Relaxed crystal structures

Na2Mn2GaTe5 (C2), relaxed in r2SCAN:
{"group": "C2", "cell": {"a": 12.153, "b": 7.14, "c": 11.077, "beta": 137.92}, "sites": [["Ga", "2a", 0, 0, 0], ["Mn", "4c", 0.2085, 0.0401, 0.8112], ["Na", "4c", 0.4607, 0.0369, 0.6519], ["Te", "4c", 0.1383, 0.2377, 0.9584], ["Te", "4c", 0.2107, 0.798, 0.2885], ["Te", "2b", 0, 0.8579, 0.5]]}

Li3Mn2Ga2Te7 (C2), relaxed in r2SCAN:
{"group": "C2", "cell": {"a": 13.697, "b": 6.441, "c": 9.819, "beta": 100.62}, "sites": [["Li", "2a", 0, 0, 0], ["Mn", "4c", 0.2846, 0.006, 0.8572], ["Ga", "4c", 0.5676, 0.0172, 0.7109], ["Li", "4c", 0.8553, 0.0112, 0.5664], ["Te", "4c", 0.1413, 0.2645, 0.9204], ["Te", "4c", 0.4265, 0.2429, 0.7814], ["Te", "4c", 0.7108, 0.2463, 0.6509], ["Te", "2b", 0, 0.2706, 0.5]]}

Li2Mn3Ga2Te8 (P-4), relaxed in r2SCAN:
{"group": "P-4", "cell": {"a": 6.028, "c": 12.786}, "sites": [["Mn", "1a", 0, 0, 0], ["Mn", "2g", 0, 0.5, 0.7597], ["Ga", "2g", 0, 0.5, 0.2427], ["Li", "1b", 0, 0, 0.5], ["Li", "1d", 0.5, 0.5, 0.5], ["Te", "4h", 0.2599, 0.2703, 0.1146], ["Te", "4h", 0.754, 0.2527, 0.3638]]}

Li2Mn3Ga2Te8 (F222), relaxed in r2SCAN:
{"group": "F222", "cell": {"a": 11.642, "b": 13.061, "c": 12.241}, "sites": [["Mn", "4b", 0, 0, 0.5], ["Ga", "8h", 0.25, 0.25, -0.0102], ["Li", "8i", 0.25, 0.0144, 0.25], ["Mn", "8j", 0.011, 0.25, 0.25], ["Te", "16k", 0.1109, 0.1314, 0.1018], ["Te", "16k", 0.6266, 0.1232, 0.1319]]}

Li2Mn2GaTe5 (P21), relaxed in r2SCAN:
{"group": "P2_1", "cell": {"a": 7.446, "b": 7.308, "c": 11.941, "beta": 109.28}, "sites": [["Ga", "2a", 0.714, 0, 0.7989], ["Mn", "2a", 0.3267, -0.0105, -0.0013], ["Li", "2a", 0.9486, -0.0096, 0.1973], ["Li", "2a", 0.5458, -0.0104, 0.4098], ["Mn", "2a", 0.1237, -0.0003, 0.6026], ["Te", "2a", 0.7056, 0.3564, 0.7996], ["Te", "2a", 0.3309, 0.3648, 0.0065], ["Te", "2a", 0.9513, 0.3732, 0.2023], ["Te", "2a", 0.538, 0.3685, 0.3922], ["Te", "2a", 0.1063, 0.3618, 0.599]]}
